Relaxed structures from a DFT study of an O vacancy holding one H in amorphous Ga-Zn oxide (Ga:Zn = 2:1)

They can include metastable forms and reference structures, such as a clean host or a free molecule. Learned potentials proposed many of the starting structures, and made any amorphous part.

A periodic cell (Ga48HO95Zn24, charge +1), relaxed in HSE06:
168
Lattice="12.7984 0 0 0 12.7984 0 0 0 12.7984" pbc="T T T"
Ga 12.691 4.762 0.131
Ga 8.36 3.063 0.331
O 10.342 1.514 0.5
O 6.728 4.166 0.501
O 5.296 11.046 0.72
Ga 9.711 12.547 0.683
O 9.105 6.536 0.777
Zn 9.295 8.509 0.798
Ga 3.417 1.39 0.901
Zn 12.575 7.915 0.893
O 5.28 1.371 1.041
Ga 4.606 7.483 1.008
O 12.373 3.135 1.142
O 7.844 12.47 1.129
Zn 3.09 4.567 1.238
Zn 7.316 5.881 1.315
Ga 6.551 9.862 1.34
O 9.639 3.947 1.439
O 12.138 6.004 1.5
O 2.466 2.773 1.676
Ga 5.942 2.958 1.742
O 10.869 8.825 1.744
O 2.677 12.708 1.67
Zn 0.763 12.574 1.887
Ga 10.799 2.628 1.976
O 3.888 6.162 2.029
O 7.643 2.331 2.071
O 10.67 11.986 2.085
Zn 10.316 5.612 2.169
O 5.649 8.47 2.195
Zn 3.992 11.477 2.187
O 1.067 7.857 2.351
O 0.465 10.692 2.396
Ga 11.439 10.455 2.523
O 7.59 10.377 2.784
Ga 7.136 12.18 2.843
Ga 1.072 2.768 2.854
O 4.774 3.735 2.907
O 0.085 1.245 2.961
O 3.4 9.795 2.999
O 6.747 5.723 3.117
Ga 0.408 6.293 3.146
Ga 1.602 9.425 3.114
O 0.439 4.399 3.443
O 5.369 12.257 3.361
Ga 4.926 5.71 3.529
O 10.271 2.138 3.638
Ga 8.429 2.063 3.694
Zn 10.357 8.18 3.932
Ga 4.776 8.95 3.881
O 8.078 0.314 4.042
O 9.625 5.291 3.993
O 11.724 6.88 4.146
O 11.098 9.913 4.255
Zn 11.644 0.989 4.407
Ga 7.846 5.082 4.43
O 2.15 2.943 4.63
Ga 4.023 3.187 4.554
O 4.632 7.291 4.608
Zn 7.617 9.642 4.609
O 1.499 6.263 4.733
O 7.605 3.268 4.784
O 8.655 8.096 4.791
Ga 4.531 12.76 4.92
O 1.502 9.336 4.963
O 2.709 12.445 4.967
O 5.753 9.894 5.092
O 4.806 1.751 5.225
O 4.348 4.898 5.161
Ga 10.947 5.632 5.248
Ga 1.104 4.486 5.312
O 10.559 12.366 5.725
Zn 8.559 12.481 5.747
Zn 1.964 1.234 5.824
Ga 1.432 7.748 5.81
O 0.035 1.266 5.94
Ga 11.155 10.593 5.912
Zn 1.91 10.999 5.888
O 12.078 4.417 5.973
O 7.402 5.747 6.036
Ga 4.208 6.425 6.228
Ga 8.453 7.149 6.367
O 7.941 10.715 6.378
O 10.229 6.653 6.64
O 5.109 12.327 6.609
Ga 7.578 3.045 6.658
O 12.756 11.197 6.654
O 7.883 1.164 6.795
Ga 5.989 10.76 6.827
Ga 11.761 0.287 7.023
O 1.894 4.632 7.042
O 2.803 7.315 6.982
H 8.867 3.739 7.231
O 0.19 7.606 7.167
O 10.391 9.55 7.212
Zn 4.935 1.484 7.354
Zn 11.42 3.406 7.431
O 2.925 1.767 7.479
O 5.981 3.16 7.52
Ga 11.27 7.943 7.537
O 10.688 1.675 7.659
O 4.994 9.354 7.734
O 5.257 6.37 7.764
O 2.291 10.8 7.84
O 7.861 7.871 8.022
Zn 1.497 6.311 8.085
Ga 9.043 1.047 8.164
Ga 2.129 3.226 8.165
Ga 8.57 10.639 8.207
Ga 5.994 7.929 8.393
Ga 0.562 11.04 8.437
O 6.786 11.25 8.535
Zn 5.744 4.711 8.571
O 0.32 2.93 8.698
O 9.538 12.141 8.656
Ga 3.585 9.979 8.818
O 12.272 12.581 8.772
O 10.82 4.143 9.225
O 10.866 7.568 9.281
O 5.288 1.093 9.51
O 8.509 2.062 9.548
Ga 9.108 7.947 9.514
Ga 0.045 1.351 9.608
O 0.741 5.799 9.754
O 8.736 9.703 9.818
O 0.069 10.063 9.82
Ga 5.767 12.113 9.784
O 2.868 3.436 9.851
O 2.724 8.715 9.944
Ga 12.477 4.341 9.975
O 1.605 0.606 10.104
O 4.318 11.036 10.14
Zn 3.459 1.554 10.168
O 5.718 8.078 10.194
Zn 6.707 2.358 10.286
Ga 9.908 2.937 10.257
O 6.261 4.26 10.334
Zn 10.635 12.285 10.263
Zn 12.29 7.167 10.575
O 11.233 1.473 10.653
Ga 3.991 7.704 10.837
O 3.972 5.916 10.857
O 8.619 6.912 10.931
Ga 1.284 9.5 11.036
Ga 2.742 4.592 11.279
Zn 8.195 10.765 11.386
O 6.71 12.022 11.358
O 0.01 3.358 11.491
O 9.21 3.944 11.634
Zn 6.996 7.767 11.602
O 11.476 5.688 11.688
Ga 1.78 12.636 11.783
Ga 5.507 4.882 11.865
Ga 9.654 5.713 11.91
O 0.313 8.246 11.916
O 9.843 11.664 11.881
O 3.344 0.807 11.975
O 2.113 10.845 11.97
O 7.439 1.841 12.071
Zn 4.086 10.549 12.062
Ga 12.077 1.863 12.441
O 4.083 3.871 12.467
O 3.944 8.532 12.486
O 1.677 5.161 12.685
O 0.31 0.382 12.755
Ga 6.565 0.399 12.784
O 5.966 6.577 12.781
O 7.72 9.248 12.79

A periodic cell (Ga48HO95Zn24, charge +1), relaxed in r2SCAN:
168
Lattice="12.7984 0 0 0 12.7984 0 0 0 12.7984" pbc="T T T"
O 7.694 9.29 0.043
O 0.482 0.407 0.108
Ga 6.589 0.404 0.104
Ga 8.267 3.252 0.122
Ga 12.625 4.731 0.138
O 10.399 1.45 0.444
O 6.622 4.207 0.558
Zn 9.34 8.583 0.723
Zn 12.577 7.895 0.845
O 5.357 11.049 0.781
Ga 9.735 12.534 0.799
O 9.065 6.627 0.924
Ga 3.462 1.363 0.99
Ga 4.62 7.488 1.048
O 9.726 4.053 1.093
O 5.331 1.377 1.163
O 12.418 3.088 1.209
Zn 3.067 4.568 1.204
O 7.876 12.503 1.254
Zn 7.271 5.922 1.365
Ga 6.584 9.844 1.437
O 12.102 5.988 1.498
O 10.939 8.879 1.622
O 2.512 2.767 1.686
Ga 10.713 2.686 1.802
Ga 5.997 2.975 1.829
O 2.781 12.692 1.814
O 3.909 6.136 2.038
Zn 0.882 12.509 1.964
O 7.756 2.473 2.055
Zn 10.289 5.648 2.193
Zn 4.067 11.442 2.244
O 10.727 12.041 2.222
O 1.099 7.815 2.287
O 5.71 8.421 2.259
Ga 11.48 10.444 2.509
O 0.517 10.653 2.464
Ga 0.964 2.767 2.644
O 3.463 9.73 2.928
O 7.645 10.349 2.887
Ga 7.188 12.147 2.95
O 4.793 3.745 2.958
O 0.3 1.148 3.084
Ga 0.444 6.279 3.117
Ga 1.665 9.349 3.09
O 6.782 5.696 3.205
O 0.614 4.413 3.381
O 5.423 12.201 3.445
O 10.338 2.172 3.501
Ga 8.524 2.063 3.638
Ga 4.939 5.693 3.552
Ga 4.791 8.935 3.927
O 9.637 5.174 3.984
Zn 10.311 8.156 3.984
O 8.078 0.366 4.135
O 11.698 6.864 4.068
O 11.035 9.883 4.211
Zn 11.637 0.922 4.254
Ga 7.875 5.014 4.502
Ga 4.044 3.194 4.595
O 4.639 7.273 4.634
O 2.246 2.93 4.728
O 1.528 6.27 4.734
Zn 7.614 9.616 4.721
O 7.682 3.186 4.828
O 8.618 8.039 4.861
O 1.751 9.232 4.936
O 2.76 12.49 4.961
Ga 4.566 12.771 4.957
O 5.121 1.779 5.051
O 4.468 4.876 5.236
Ga 10.985 5.607 5.205
O 5.74 9.917 5.151
Ga 1.196 4.471 5.272
Zn 1.808 1.215 5.719
O 10.61 12.322 5.694
O 12.16 4.402 5.833
Zn 2.042 10.946 5.81
Zn 8.656 12.448 5.803
O 12.704 1.411 5.865
Ga 1.532 7.709 5.87
Ga 11.267 10.552 5.871
Ga 6.674 2.269 6.08
O 7.588 5.641 6.171
Ga 4.271 6.421 6.28
Ga 8.541 7.155 6.482
O 7.923 10.743 6.485
O 0.144 10.929 6.455
O 10.321 6.62 6.638
O 5.108 12.41 6.672
O 7.812 1.046 6.829
Ga 5.956 10.794 6.893
Ga 11.589 0.494 6.96
O 1.847 4.607 7.077
O 2.867 7.257 7.079
O 0.286 7.54 7.225
O 10.493 9.519 7.167
Zn 11.625 3.38 7.307
O 2.794 1.709 7.407
O 5.781 3.074 7.416
O 10.499 1.874 7.494
Ga 11.369 7.954 7.516
Zn 4.667 1.373 7.714
O 5.446 6.394 7.685
Zn 6.624 4.816 7.788
O 5.032 9.357 7.783
O 2.407 10.803 7.784
O 7.945 7.933 8.092
Ga 2.091 3.185 8.172
Zn 1.554 6.248 8.177
Ga 8.916 1.392 8.266
Ga 8.477 10.906 8.323
Ga 0.618 11.002 8.256
Ga 6.058 7.931 8.434
O 12.448 12.61 8.403
O 6.688 11.333 8.622
O 0.26 2.829 8.734
H 10.757 5.454 8.75
O 9.446 12.428 8.749
Ga 3.589 9.94 8.846
O 10.98 4.517 8.873
O 10.911 7.49 9.247
O 8.235 2.458 9.499
O 5.131 1.03 9.627
Ga 0.164 1.141 9.552
Ga 9.217 8.129 9.55
Ga 8.032 4.362 9.698
O 0.133 10.13 9.727
O 8.836 9.896 9.829
O 2.759 3.411 9.879
O 0.861 5.647 9.882
O 2.712 8.669 9.939
Ga 5.665 12.068 9.938
Ga 12.43 4.232 9.981
O 1.739 0.512 10.14
O 5.747 8.098 10.232
O 4.277 10.938 10.254
Zn 3.405 1.684 10.444
Zn 6.519 2.193 10.395
O 6.219 4.124 10.434
Zn 10.398 12.362 10.435
Zn 12.343 7.086 10.577
O 11.555 1.033 10.7
O 3.938 5.948 10.904
Ga 4.011 7.733 10.871
Ga 1.273 9.512 10.986
O 8.828 7.317 11.145
Ga 2.606 4.694 11.22
O 6.711 12.062 11.437
O 12.642 3.332 11.54
O 8.765 4.397 11.465
Zn 8.139 10.749 11.487
Zn 7.011 7.789 11.644
O 11.444 5.695 11.688
Ga 1.827 12.569 11.834
Ga 5.408 4.877 11.866
O 0.313 8.241 11.863
Ga 9.654 5.864 12.04
O 9.793 11.569 12.048
O 3.444 0.685 12.087
O 7.447 1.823 12.104
O 2.088 10.774 12.059
Zn 4.06 10.525 12.197
Ga 12.094 1.706 12.363
O 3.966 3.847 12.396
O 3.943 8.54 12.536
O 1.606 5.163 12.717
O 5.965 6.598 12.788

A periodic cell (Ga48HO95Zn24, charge +1), relaxed in HSE06:
168
Lattice="12.7984 0 0 0 12.7984 0 0 0 12.7984" pbc="T T T"
O 0.483 0.414 0.113
Ga 6.619 0.444 0.11
Ga 8.265 3.28 0.117
Ga 12.62 4.734 0.126
O 7.688 9.295 0.053
O 10.409 1.437 0.447
O 6.627 4.218 0.568
Zn 9.372 8.58 0.657
Zn 12.611 7.903 0.821
O 5.338 11.005 0.798
Ga 9.739 12.526 0.802
O 9.07 6.632 0.926
Ga 3.465 1.358 0.994
Ga 4.622 7.481 1.049
O 5.335 1.391 1.146
O 9.72 4.053 1.095
O 12.406 3.094 1.203
Zn 3.063 4.568 1.2
O 7.875 12.505 1.26
Zn 7.276 5.932 1.376
Ga 6.582 9.83 1.449
O 12.116 5.986 1.488
O 11.001 8.944 1.454
O 2.523 2.765 1.689
Ga 10.703 2.684 1.788
Ga 6 2.981 1.829
O 2.789 12.69 1.814
O 3.915 6.131 2.037
Zn 0.889 12.513 1.975
O 7.75 2.467 2.052
Zn 10.301 5.662 2.193
O 10.723 12.013 2.21
O 1.095 7.817 2.301
O 5.699 8.412 2.264
Zn 4.071 11.438 2.257
Ga 11.49 10.418 2.461
O 0.525 10.656 2.47
Ga 0.958 2.777 2.61
O 7.619 10.345 2.907
O 4.804 3.745 2.963
O 3.455 9.732 2.954
Ga 7.185 12.143 2.951
O 0.311 1.167 3.08
Ga 0.43 6.281 3.112
Ga 1.659 9.35 3.1
O 6.779 5.697 3.214
O 0.641 4.417 3.366
O 5.425 12.217 3.447
O 10.329 2.167 3.484
Ga 4.939 5.694 3.55
Ga 8.519 2.05 3.628
Ga 4.786 8.933 3.93
O 9.622 5.144 3.976
O 11.648 6.823 4.035
O 8.084 0.355 4.131
Zn 10.313 8.156 4.193
O 11.072 9.865 4.176
Zn 11.658 0.975 4.263
Ga 7.868 4.996 4.5
Ga 4.049 3.202 4.595
O 4.634 7.272 4.627
O 2.26 2.941 4.747
O 1.491 6.271 4.739
Zn 7.589 9.614 4.746
O 7.674 3.17 4.812
O 8.579 8.033 4.929
O 1.732 9.231 4.945
O 2.769 12.494 4.973
Ga 4.567 12.784 4.954
O 5.118 1.787 5.053
O 4.467 4.884 5.23
Ga 10.971 5.557 5.187
O 5.718 9.915 5.164
Ga 1.194 4.466 5.263
Zn 1.821 1.225 5.723
O 10.612 12.301 5.704
O 12.153 4.364 5.807
Ga 11.308 10.552 5.835
Zn 2.056 10.944 5.817
Zn 8.663 12.448 5.806
O 12.711 1.395 5.878
Ga 1.538 7.703 5.869
Ga 6.676 2.264 6.073
O 7.599 5.6 6.175
Ga 4.281 6.427 6.271
Ga 8.532 7.11 6.523
O 7.9 10.759 6.519
O 0.158 10.967 6.454
O 10.324 6.592 6.614
O 5.113 12.423 6.662
O 7.826 1.059 6.822
Ga 5.941 10.807 6.9
Ga 11.595 0.47 6.958
O 1.826 4.593 7.075
O 2.871 7.242 7.065
O 10.534 9.465 7.072
O 0.292 7.523 7.217
Zn 11.635 3.363 7.308
O 2.793 1.712 7.425
O 5.786 3.062 7.409
O 10.509 1.856 7.484
Ga 11.376 7.921 7.499
Zn 4.668 1.376 7.718
O 5.46 6.411 7.664
Zn 6.611 4.811 7.793
O 5.047 9.369 7.805
O 2.416 10.802 7.793
O 7.947 7.907 8.116
Ga 2.086 3.185 8.176
Zn 1.547 6.233 8.162
Ga 8.922 1.411 8.258
Ga 0.628 11.007 8.255
Ga 6.061 7.931 8.444
Ga 8.416 10.961 8.356
O 12.44 12.601 8.412
O 6.644 11.377 8.639
O 0.262 2.816 8.74
H 10.761 5.436 8.743
O 9.419 12.449 8.767
O 10.988 4.506 8.868
Ga 3.6 9.95 8.858
O 10.9 7.501 9.231
O 8.245 2.476 9.488
O 5.122 1.05 9.643
Ga 0.161 1.132 9.552
Ga 9.219 8.151 9.554
Ga 8.044 4.381 9.7
O 0.148 10.118 9.71
O 8.801 9.909 9.819
O 2.743 3.412 9.884
O 0.842 5.64 9.864
O 2.732 8.677 9.939
Ga 12.436 4.22 9.976
Ga 5.639 12.094 9.973
O 1.728 0.502 10.146
O 5.746 8.088 10.236
O 4.274 10.943 10.271
Zn 3.384 1.676 10.44
Zn 6.531 2.215 10.383
O 6.23 4.141 10.443
Zn 10.39 12.377 10.441
Zn 12.342 7.077 10.562
O 11.564 1.029 10.705
O 3.941 5.947 10.898
Ga 4.011 7.726 10.872
Ga 1.281 9.509 10.973
Ga 2.626 4.687 11.225
O 8.853 7.36 11.167
O 12.613 3.334 11.541
O 8.763 4.427 11.47
Zn 8.117 10.76 11.505
O 6.693 12.085 11.462
Zn 7.014 7.795 11.649
O 11.44 5.707 11.693
O 0.356 8.215 11.833
Ga 1.821 12.568 11.841
Ga 5.418 4.886 11.87
Ga 9.659 5.883 12.044
O 2.078 10.774 12.049
O 9.771 11.582 12.042
O 3.419 0.7 12.092
O 7.465 1.848 12.099
Zn 4.045 10.503 12.209
Ga 12.093 1.703 12.363
O 3.98 3.863 12.399
O 3.935 8.517 12.538
O 1.605 5.139 12.703
O 5.969 6.599 12.79
